Relaxed structures from a DFT study of these cases:
- an O vacancy with added H near the interface of amorphous HfO2 on amorphous In3GaZn2O8
- an O vacancy near the interface of amorphous HfO2 on amorphous In3GaZn2O8

They can include metastable forms and reference structures, such as a clean host or a free molecule. Learned potentials proposed many of the starting structures, and made any amorphous part.

A periodic cell (Ga10HHf40In30O159Zn20, charge -1), relaxed in r2SCAN:
260
Lattice="11 0 0 0 11 0 0 0 26.6804" pbc="T T T"
O 4.318 5.714 0.302
In 1.719 9.269 0.296
O 5.061 10.969 0.474
Ga 0.815 4.08 0.734
O 3.478 8.249 0.696
O 10.463 5.367 0.848
In 9.602 1.823 0.957
Zn 5.046 1.844 1.07
O 0.41 7.753 1.103
O 6.967 5.282 1.412
Zn 6.892 7.389 1.412
O 8.843 7.331 1.538
O 7.396 9.649 1.457
In 9.617 9.367 1.809
O 0.527 2.615 1.879
O 0.702 10.188 1.919
O 1.917 5.032 1.988
In 4.835 9.505 1.981
In 3.662 6.473 2.102
In 1.796 0.964 2.169
In 8.859 5.26 2.312
Zn 7.232 0.361 2.378
O 3.536 2.159 2.391
Ga 0.74 6.46 2.414
O 9.233 0.381 2.474
O 6.369 2.216 2.526
Zn 5.933 4.086 2.491
O 9.091 3.19 2.733
O 5.381 7.594 2.734
O 3.126 10.403 2.973
Zn 3.01 3.779 3.339
O 2.135 7.325 3.291
O 4.579 5.002 3.469
O 10.511 5.862 3.645
O 5.786 10.657 3.571
Zn 4.309 0.899 3.788
In 1.566 9.22 3.803
O 10.28 9.048 3.895
Zn 7.742 2.415 3.963
In 10.941 3.448 3.97
O 0.697 1.303 4.208
O 7.872 5.609 4.212
In 9.975 0.101 4.535
In 5.759 6.568 4.662
In 9.242 7.356 4.703
O 8.02 0.669 4.94
O 1.84 3.836 4.871
O 7.271 8.064 4.913
O 3.535 1.398 5.429
In 6.654 9.919 5.375
O 7.032 3.079 5.661
O 9.764 3.678 5.661
Ga 8.058 4.65 5.843
O 3.871 6.88 5.757
O 1.889 9.145 5.867
In 1.56 1.438 6.184
In 2.603 5.245 6.238
O 6.293 5.465 6.354
O 4.754 9.713 6.406
O 10.756 0.123 6.526
O 9.88 8.012 6.573
Ga 3.42 8.421 6.638
Ga 4.248 0.448 6.84
Zn 5.471 3.573 6.848
In 7.64 1.442 6.947
Zn 0.319 9.232 6.986
O 7.503 10.369 7.243
O 5.572 1.564 7.425
O 8.776 5.378 7.439
O 0.98 5.589 7.449
O 3.785 4.163 7.518
In 10.526 4.039 7.683
O 2.72 0.445 7.843
Ga 9.112 7.122 7.941
O 0.843 2.366 7.956
O 9.06 2.342 8.119
Zn 6.449 6.037 8.149
O 2.987 8.106 8.468
In 10.345 0.616 8.565
O 6.35 4.058 8.798
O 7.516 7.599 8.774
O 0.541 9.77 8.9
Zn 1.362 6.687 8.994
In 7.042 9.728 9.135
O 10.362 7.045 9.299
Zn 5.403 1.312 9.409
Zn 2.12 2.085 9.387
In 2.649 10.013 9.422
In 4.348 4.453 9.546
O 4.894 10.392 9.645
O 7.263 1.151 9.751
In 8.01 3.345 9.784
O 10.028 4.275 9.825
O 5.319 6.403 9.762
O 9.092 10.036 9.769
O 4.003 2.455 9.931
O 2.669 5.637 10.184
Ga 10.529 8.797 10.288
O 10.448 1.235 10.532
In 3.705 7.419 10.562
O 2.308 0.535 10.766
Ga 9.777 5.933 10.812
O 1.278 7.872 10.762
In 6.973 7.082 11.025
O 1.655 3.024 11.205
O 7.982 5.277 11.195
O 6.593 9.114 11.176
In 8.559 0.569 11.27
O 9.142 7.678 11.372
In 10.616 3.067 11.617
Ga 5.086 10.128 11.602
O 3.468 9.136 11.665
O 8.504 2.698 11.801
Zn 0.756 0.39 11.852
In 3.563 1.957 11.967
O 4.038 4.087 12.132
In 2.051 4.875 12.075
O 10.85 9.686 12.1
O 10.868 5.265 12.203
O 5.418 0.89 12.282
O 5.297 6.81 12.495
In 1.406 8.344 12.801
Zn 8.101 4.25 12.919
In 9.152 8.805 13.133
O 8.075 10.701 13.06
O 10.827 1.512 13.178
Ga 5.001 5.154 13.226
O 2.255 6.476 13.483
O 2.626 1.003 13.609
O 5.194 9.848 13.702
O 6.423 4.147 13.775
O 1.232 3.908 13.957
O 10.705 7.563 13.959
Zn 5.821 8.017 13.952
O 7.694 7.753 14.102
Hf 6.37 0.401 14.205
O 9.256 4.657 14.426
Hf 0.091 5.646 14.395
Zn 3.379 10.361 14.356
Zn 9.784 0.732 14.689
Hf 1.202 2.055 14.689
O 2.254 8.771 14.751
O 4.345 5.298 15
O 5.228 1.945 15.104
O 8.088 0.422 15.413
Hf 3.116 6.935 15.396
O 0.477 10.949 15.41
Zn 8.357 6.7 15.498
O 10.444 2.434 15.696
Hf 5.848 3.907 15.73
O 4.885 7.953 15.679
O 1.53 5.809 15.983
O 2.513 2.447 16.229
O 5.852 10.752 16.188
O 6.998 5.457 16.348
O 10.035 5.976 16.299
O 3.116 10.758 16.319
O 7.518 2.806 16.351
Hf 9.273 3.889 16.411
Hf 1.366 9.738 16.654
Hf 4.349 1.228 16.83
O 7.638 7.879 17.071
Hf 5.805 8.908 17.181
Hf 7.79 0.921 17.318
O 2.52 7.812 17.346
O 4.809 3.474 17.417
O 10.812 8.311 17.383
O 0.08 4.099 17.649
Hf 0.637 6.439 17.717
O 9.474 10.68 17.666
Hf 1.958 3.326 17.916
O 8.542 4.62 18.232
O 5.94 1.245 18.329
O 9.223 2.057 18.285
Hf 7.106 6.056 18.283
Hf 9.043 8.81 18.329
O 5.322 7.308 18.428
O 4.5 9.831 18.515
O 7.222 9.993 18.509
O 1.29 10.662 18.479
O 3.364 1.908 18.651
O 2.178 5.154 18.758
O 0.892 2.106 19.124
Hf 10.477 0.551 19.242
H 5.96 4.853 19.31
Hf 3.57 8.11 19.339
Hf 5.222 2.953 19.439
Hf 10.003 3.659 19.461
O 10.655 5.871 19.519
O 8.327 7.172 19.47
O 1.465 7.696 19.743
O 9.997 9.468 20.001
Hf 5.898 10.643 20.02
Hf 2.498 0.667 20.059
O 6.87 2.651 20.43
O 4.569 1.08 20.675
O 9.83 1.923 20.724
O 8.701 4.535 20.728
Hf 1.506 5.755 20.666
O 3.616 6.568 20.651
O 2.736 9.697 20.698
O 5.11 9.021 20.925
O 0.652 0.168 21.003
O 0.468 3.978 21.033
O 4.309 3.748 21.077
Hf 9.287 6.365 21.158
Hf 0.707 9.07 21.195
O 7.355 10.707 21.336
O 2.313 1.932 21.673
O 0.095 6.976 21.893
Hf 7.497 3.554 22.045
Hf 0.325 2.127 22.101
O 8.032 7.639 22.075
Hf 4.373 5.527 22.247
O 6.391 5.256 22.332
O 2.241 5.635 22.542
Hf 4.153 2.158 22.633
Hf 3.912 9.136 22.588
Hf 8.218 9.562 22.634
O 1.968 8.563 22.801
O 10.232 9.4 22.779
O 4.181 0.047 23.068
O 8.81 5.351 23.07
O 6.194 2.366 23.195
O 8.921 2.617 23.263
O 4.814 7.37 23.26
O 4.03 4.042 23.592
O 0.609 0.669 23.72
O 0.458 3.248 23.799
Hf 7.231 6.631 23.805
Hf 1.335 6.883 23.842
O 7.263 8.694 24.216
O 8.631 10.943 24.204
O 3.226 1.851 24.53
Hf 9.743 4.185 24.536
Hf 7.528 1.698 24.663
Hf 10.502 10.239 24.699
O 3.775 9.192 24.813
O 6.13 0.201 24.883
O 10.907 5.907 24.872
O 5.736 5.769 24.968
O 2.8 6.295 25.019
Hf 4.115 0.117 25.243
O 0.585 8.495 25.23
Hf 1.181 1.86 25.295
O 8.019 3.531 25.438
O 8.377 6.316 25.461
Hf 3.854 4.282 25.579
Hf 4.474 7.373 25.602
Hf 7.263 9.903 26.076
O 10.832 0.54 26.198
O 10.581 3.088 26.158
O 9.269 9.152 26.186
O 5.282 3.106 26.314
O 2.147 3.517 26.259
Zn 6.735 4.671 26.297
Hf 10.012 7.113 26.343
O 2.372 0.291 26.43
O 6.071 8.248 26.494
O 7.934 0.965 26.587

A periodic cell (Ga10HHf40In30O159Zn20, net moment 1 μB), relaxed in r2SCAN:
260
Lattice="11 0 0 0 11 0 0 0 26.6804" pbc="T T T"
O 4.33 5.728 0.31
In 1.72 9.268 0.288
O 5.074 10.981 0.49
Ga 0.827 4.084 0.736
O 3.477 8.258 0.709
O 10.486 5.383 0.874
In 9.614 1.829 0.956
Zn 5.063 1.857 1.072
O 0.404 7.773 1.113
O 6.982 5.29 1.419
Zn 6.898 7.393 1.416
O 7.407 9.653 1.467
O 8.848 7.338 1.56
In 9.622 9.377 1.806
O 0.552 2.617 1.892
O 0.708 10.196 1.925
O 1.928 5.039 1.99
In 4.847 9.507 1.977
In 1.835 0.96 2.09
In 3.662 6.486 2.105
Zn 7.231 0.38 2.347
In 8.87 5.263 2.321
O 3.556 2.161 2.398
Ga 0.737 6.461 2.407
O 9.238 0.391 2.477
O 6.398 2.238 2.517
Zn 5.934 4.098 2.481
O 9.115 3.194 2.744
O 5.383 7.6 2.746
O 3.131 10.406 2.966
Zn 3.019 3.786 3.321
O 2.13 7.33 3.291
O 4.589 5.009 3.47
O 5.79 10.677 3.565
O 10.514 5.883 3.653
Zn 4.29 0.887 3.801
In 1.567 9.229 3.781
O 10.284 9.065 3.899
Zn 7.752 2.418 3.964
In 10.964 3.43 3.969
O 0.704 1.295 4.22
O 7.884 5.616 4.219
In 9.974 0.114 4.528
In 5.765 6.572 4.663
In 9.245 7.362 4.69
O 1.851 3.866 4.845
O 8.024 0.673 4.942
O 7.278 8.075 4.9
O 3.527 1.386 5.446
In 6.653 9.927 5.36
O 7.046 3.08 5.663
O 9.779 3.668 5.651
O 3.867 6.886 5.749
Ga 8.072 4.647 5.841
O 1.886 9.165 5.846
In 1.557 1.373 6.196
In 2.611 5.244 6.233
O 6.303 5.47 6.348
O 4.754 9.71 6.385
O 10.738 0.102 6.523
O 9.889 7.993 6.562
Ga 3.412 8.428 6.627
Zn 5.483 3.573 6.849
Ga 4.252 0.438 6.856
In 7.642 1.437 6.952
Zn 0.32 9.216 6.982
O 7.496 10.364 7.23
O 5.574 1.563 7.417
O 8.792 5.365 7.432
O 0.993 5.578 7.449
O 3.8 4.175 7.511
In 10.54 4.027 7.678
O 2.719 0.405 7.848
O 0.851 2.346 7.942
Ga 9.123 7.109 7.936
O 9.073 2.334 8.106
Zn 6.449 6.034 8.145
O 2.985 8.099 8.45
In 10.344 0.604 8.567
O 6.357 4.052 8.79
O 7.526 7.591 8.76
O 0.538 9.762 8.889
Zn 1.382 6.691 8.99
In 7.043 9.716 9.123
O 10.377 7.04 9.289
Zn 5.414 1.315 9.412
Zn 2.115 2.067 9.385
In 2.649 9.98 9.447
In 4.351 4.447 9.547
O 4.916 10.394 9.621
O 7.276 1.159 9.735
In 8.02 3.345 9.776
O 10.034 4.267 9.813
O 5.327 6.396 9.754
O 9.089 10.036 9.753
O 4 2.449 9.915
O 2.675 5.639 10.184
Ga 10.527 8.794 10.281
O 10.45 1.232 10.528
In 3.727 7.394 10.604
O 2.303 0.53 10.758
Ga 9.784 5.928 10.8
O 1.29 7.89 10.754
In 6.982 7.075 11.024
O 1.656 3.021 11.193
O 7.988 5.273 11.182
O 6.597 9.103 11.16
In 8.56 0.57 11.265
O 9.148 7.675 11.354
In 10.619 3.063 11.62
O 3.479 9.151 11.62
Ga 5.101 10.133 11.588
O 8.506 2.698 11.792
Zn 0.758 0.389 11.858
In 3.563 1.954 11.959
O 4.044 4.087 12.111
In 2.05 4.866 12.075
O 10.84 9.686 12.089
O 10.869 5.262 12.191
O 5.422 0.893 12.262
O 5.271 6.814 12.473
In 1.385 8.338 12.802
Zn 8.101 4.248 12.915
O 8.062 10.691 13.044
In 9.14 8.801 13.122
O 10.823 1.51 13.176
Ga 4.994 5.155 13.22
O 2.256 6.478 13.467
O 2.624 1.002 13.597
O 5.19 9.85 13.683
O 6.421 4.158 13.766
O 1.23 3.905 13.946
O 10.691 7.558 13.948
Zn 5.811 8.019 13.943
O 7.681 7.718 14.061
Hf 6.368 0.404 14.201
O 9.258 4.645 14.418
Hf 0.084 5.641 14.391
Zn 3.377 10.363 14.353
Zn 9.788 0.735 14.699
Hf 1.204 2.051 14.69
O 2.252 8.772 14.734
O 4.34 5.301 14.989
O 5.225 1.948 15.093
O 8.086 0.418 15.403
Hf 3.112 6.94 15.39
O 0.482 10.953 15.405
Zn 8.347 6.705 15.492
O 10.449 2.437 15.697
Hf 5.847 3.909 15.724
O 4.882 7.958 15.67
O 1.523 5.813 15.973
O 2.513 2.45 16.226
O 5.849 10.754 16.179
O 7.517 2.805 16.341
O 6.997 5.457 16.344
O 10.027 5.976 16.29
O 3.116 10.759 16.313
Hf 9.27 3.89 16.412
Hf 1.367 9.74 16.658
Hf 4.347 1.233 16.825
O 7.636 7.885 17.06
Hf 5.801 8.911 17.178
Hf 7.788 0.923 17.313
O 2.515 7.817 17.337
O 4.814 3.476 17.411
O 10.809 8.312 17.38
O 0.075 4.106 17.65
Hf 0.632 6.441 17.711
O 9.472 10.684 17.663
Hf 1.953 3.33 17.915
O 8.537 4.622 18.233
O 5.939 1.247 18.325
O 9.22 2.062 18.282
Hf 7.102 6.058 18.28
Hf 9.041 8.813 18.325
O 5.319 7.311 18.423
O 4.497 9.834 18.514
O 7.219 9.996 18.505
O 1.288 10.667 18.478
O 3.363 1.914 18.649
O 2.174 5.158 18.756
O 0.889 2.111 19.125
Hf 10.473 0.556 19.241
H 5.959 4.854 19.311
Hf 3.571 8.113 19.343
Hf 5.221 2.955 19.436
Hf 9.998 3.664 19.461
O 10.653 5.878 19.52
O 8.321 7.177 19.468
O 1.467 7.702 19.745
O 9.998 9.471 19.998
Hf 5.896 10.645 20.018
Hf 2.496 0.672 20.057
O 6.868 2.649 20.432
O 4.566 1.082 20.676
O 9.826 1.929 20.726
O 8.701 4.542 20.736
Hf 1.505 5.761 20.665
O 3.616 6.568 20.653
O 2.733 9.703 20.703
O 5.103 9.023 20.925
O 0.649 0.175 21.004
O 0.467 3.982 21.035
O 4.317 3.75 21.084
Hf 9.285 6.375 21.154
Hf 0.705 9.075 21.195
O 7.349 10.707 21.34
O 2.315 1.936 21.675
O 0.093 6.983 21.896
Hf 7.491 3.555 22.042
Hf 0.327 2.133 22.094
O 8.029 7.647 22.081
Hf 4.372 5.529 22.248
O 6.392 5.262 22.341
O 2.24 5.639 22.546
Hf 4.153 2.16 22.634
Hf 3.907 9.145 22.588
Hf 8.212 9.569 22.642
O 1.965 8.57 22.807
O 10.225 9.411 22.784
O 4.19 0.051 23.079
O 8.814 5.363 23.081
O 6.193 2.372 23.208
O 8.912 2.625 23.272
O 4.804 7.38 23.271
O 4.029 4.045 23.6
O 0.612 0.673 23.725
O 0.453 3.25 23.805
Hf 7.237 6.634 23.807
Hf 1.336 6.886 23.841
O 7.263 8.695 24.232
O 8.625 10.947 24.222
O 3.219 1.846 24.536
Hf 9.739 4.193 24.537
Hf 7.525 1.71 24.673
Hf 10.503 10.248 24.697
O 3.759 9.206 24.831
O 6.129 0.208 24.898
O 10.909 5.915 24.883
O 5.738 5.78 24.973
O 2.8 6.303 25.032
O 0.586 8.505 25.236
Hf 4.121 0.126 25.253
Hf 1.182 1.877 25.287
O 8.031 3.532 25.461
O 8.376 6.318 25.479
Hf 3.862 4.298 25.584
Hf 4.475 7.384 25.6
Hf 7.268 9.908 26.08
O 10.843 0.552 26.203
O 10.59 3.106 26.174
O 9.276 9.159 26.201
O 5.291 3.12 26.321
O 2.159 3.52 26.266
Zn 6.746 4.689 26.298
Hf 10.015 7.12 26.349
O 2.386 0.315 26.484
O 6.062 8.265 26.518
O 7.935 0.97 26.608

A periodic cell (Ga10HHf40In30O159Zn20, charge +1), relaxed in r2SCAN:
260
Lattice="11 0 0 0 11 0 0 0 26.6804" pbc="T T T"
O 4.309 5.753 0.325
In 1.703 9.272 0.276
O 5.053 0.008 0.512
Ga 0.827 4.089 0.74
O 3.456 8.276 0.725
O 10.494 5.4 0.904
In 9.618 1.837 0.959
Zn 5.059 1.879 1.075
O 0.383 7.799 1.129
O 6.979 5.307 1.432
Zn 6.89 7.405 1.424
O 7.4 9.657 1.482
O 8.839 7.349 1.594
In 9.612 9.391 1.807
O 0.564 2.621 1.908
O 0.699 10.217 1.927
In 1.861 0.962 2.023
O 1.923 5.05 1.991
In 4.845 9.517 1.974
In 3.647 6.507 2.117
Zn 7.213 0.409 2.304
In 8.866 5.268 2.333
O 3.558 2.169 2.411
Ga 0.719 6.464 2.403
O 9.226 0.405 2.485
O 6.403 2.265 2.52
Zn 5.918 4.114 2.471
O 9.123 3.201 2.76
O 5.37 7.615 2.763
O 3.121 10.417 2.963
Zn 3.012 3.802 3.303
O 2.106 7.338 3.297
O 4.585 5.023 3.474
O 5.781 10.704 3.56
O 10.502 5.907 3.664
Zn 4.26 0.884 3.818
In 1.55 9.243 3.753
O 10.273 9.088 3.905
Zn 7.744 2.422 3.969
In 10.974 3.416 3.976
O 7.883 5.624 4.233
O 0.684 1.294 4.251
In 9.953 0.129 4.527
In 5.762 6.58 4.666
In 9.234 7.373 4.677
O 1.849 3.906 4.818
O 7.274 8.092 4.886
O 8.011 0.681 4.953
In 6.636 9.94 5.344
O 3.498 1.367 5.467
O 9.786 3.664 5.649
O 7.051 3.084 5.675
O 3.848 6.895 5.729
Ga 8.078 4.647 5.847
O 1.865 9.208 5.818
In 1.537 1.283 6.217
In 2.61 5.246 6.229
O 6.304 5.484 6.35
O 4.74 9.708 6.364
O 10.696 0.073 6.528
O 9.889 7.963 6.553
Ga 3.384 8.44 6.603
Ga 4.242 0.426 6.876
Zn 5.487 3.577 6.851
In 7.631 1.431 6.969
Zn 0.307 9.197 6.979
O 7.468 10.356 7.222
O 5.563 1.563 7.407
O 8.798 5.342 7.44
O 3.809 4.19 7.505
O 1.003 5.558 7.46
In 10.552 4.007 7.678
O 2.712 0.355 7.871
O 0.847 2.31 7.934
Ga 9.137 7.083 7.939
O 9.078 2.323 8.1
Zn 6.439 6.034 8.152
O 2.954 8.088 8.407
In 10.33 0.589 8.578
O 6.355 4.049 8.787
O 7.539 7.573 8.756
O 0.518 9.751 8.879
Zn 1.419 6.704 8.982
In 7.032 9.689 9.113
O 10.401 7.029 9.284
Zn 5.412 1.313 9.41
Zn 2.11 2.02 9.38
In 4.348 4.439 9.547
In 2.638 9.915 9.483
O 4.936 10.392 9.618
O 7.276 1.176 9.72
O 9.069 10.033 9.746
In 8.024 3.345 9.773
O 10.039 4.251 9.807
O 5.328 6.392 9.766
O 3.99 2.438 9.901
O 2.682 5.64 10.199
Ga 10.514 8.789 10.273
O 10.442 1.215 10.537
In 3.759 7.344 10.726
O 1.317 7.929 10.745
O 2.292 0.498 10.758
Ga 9.799 5.913 10.791
In 6.994 7.055 11.036
O 1.652 2.992 11.178
O 8 5.261 11.182
O 6.598 9.075 11.153
In 8.54 0.573 11.263
O 9.16 7.663 11.338
In 10.617 3.047 11.633
O 3.508 9.155 11.613
Ga 5.126 10.135 11.588
O 8.505 2.692 11.785
Zn 0.75 0.375 11.872
In 3.55 1.931 11.947
O 4.052 4.061 12.106
In 2.056 4.825 12.074
O 10.816 9.676 12.086
O 10.891 5.251 12.174
O 5.418 0.898 12.279
O 5.251 6.777 12.482
In 1.328 8.295 12.808
Zn 8.099 4.237 12.921
O 8.011 10.684 13.024
In 9.115 8.806 13.105
O 10.827 1.505 13.192
Ga 4.989 5.111 13.245
O 2.261 6.449 13.455
O 2.63 0.972 13.594
O 5.196 9.839 13.675
O 6.422 4.113 13.773
O 1.256 3.869 13.932
O 10.653 7.522 13.944
Zn 5.805 8.004 13.947
O 7.67 7.684 14.006
Hf 6.357 0.4 14.22
Zn 3.352 10.299 14.304
O 9.317 4.567 14.379
Hf 0.085 5.597 14.38
Zn 9.788 0.765 14.737
Hf 1.224 2.027 14.705
O 2.215 8.727 14.712
O 4.351 5.262 15.017
O 5.193 1.941 15.244
O 8.086 0.36 15.395
Hf 3.092 6.904 15.393
O 0.474 10.941 15.399
Zn 8.388 6.78 15.491
O 10.493 2.447 15.73
O 4.857 7.928 15.655
Hf 5.895 3.899 15.752
O 1.52 5.747 15.978
O 2.576 2.44 16.242
O 7.187 5.387 16.224
O 5.838 10.7 16.167
O 7.553 2.74 16.281
O 10.027 5.962 16.271
O 3.084 10.656 16.269
Hf 9.237 3.901 16.407
Hf 1.298 9.678 16.652
Hf 4.287 1.062 16.865
O 7.573 7.866 17.028
Hf 5.771 8.871 17.179
Hf 7.78 0.891 17.307
O 2.456 7.799 17.309
O 10.748 8.281 17.381
O 0.01 4.105 17.681
O 5.347 4.115 17.706
Hf 0.6 6.421 17.702
O 9.438 10.622 17.673
Hf 1.879 3.33 17.896
Hf 6.931 5.881 18.227
O 5.937 1.31 18.287
O 9.214 2.007 18.286
O 8.464 4.542 18.26
Hf 8.959 8.744 18.346
O 5.237 7.302 18.406
O 1.289 10.636 18.447
O 4.449 9.908 18.484
O 7.175 9.975 18.511
O 3.455 2.07 18.609
O 2.138 5.139 18.75
O 0.92 2.051 19.096
Hf 10.461 0.505 19.226
O 8.2 7.08 19.424
Hf 3.537 8.135 19.359
Hf 5.309 3.054 19.473
Hf 9.94 3.629 19.472
O 10.612 5.891 19.513
O 1.45 7.706 19.741
H 6.176 4.942 19.765
Hf 2.508 0.704 20.017
O 9.963 9.419 20.004
Hf 5.875 10.666 20.02
O 6.896 2.579 20.495
O 4.537 1.081 20.665
O 9.834 1.891 20.714
Hf 1.466 5.757 20.661
O 3.581 6.576 20.654
O 2.708 9.723 20.701
O 8.726 4.507 20.799
O 5.062 9.029 20.89
O 0.653 0.164 20.976
O 0.471 3.951 20.995
O 4.335 3.751 21.119
Hf 9.224 6.384 21.105
Hf 0.685 9.07 21.191
O 7.313 10.692 21.356
O 2.31 1.928 21.655
O 0.05 6.978 21.884
Hf 0.327 2.12 22.074
Hf 7.46 3.57 22.083
O 8 7.657 22.087
Hf 4.349 5.542 22.253
O 6.363 5.27 22.411
O 2.208 5.634 22.543
Hf 4.143 2.163 22.636
Hf 3.882 9.158 22.578
Hf 8.193 9.57 22.655
O 1.944 8.566 22.802
O 10.207 9.424 22.791
O 4.198 0.053 23.086
O 8.787 5.375 23.11
O 6.166 2.377 23.25
O 8.874 2.63 23.291
O 4.774 7.403 23.273
O 4 4.056 23.612
O 0.607 0.671 23.72
O 0.425 3.245 23.794
Hf 7.226 6.64 23.821
Hf 1.31 6.884 23.831
O 8.607 10.953 24.247
O 7.254 8.699 24.255
O 3.196 1.839 24.532
Hf 9.721 4.199 24.536
Hf 7.507 1.72 24.698
Hf 10.49 10.258 24.694
O 3.716 9.223 24.846
O 6.117 0.21 24.925
O 10.89 5.919 24.898
O 5.718 5.81 24.998
O 2.779 6.319 25.034
O 0.568 8.512 25.239
Hf 4.111 0.134 25.259
Hf 1.168 1.896 25.271
O 8.031 3.535 25.495
O 8.353 6.33 25.518
Hf 3.855 4.323 25.593
Hf 4.449 7.404 25.605
Hf 7.263 9.908 26.087
O 10.836 0.571 26.201
O 10.59 3.127 26.19
O 9.272 9.169 26.222
O 5.285 3.146 26.335
O 2.159 3.521 26.272
Zn 6.75 4.719 26.301
Hf 10.003 7.125 26.359
O 2.376 0.331 26.511
O 6.029 8.294 26.546
O 7.92 0.977 26.645
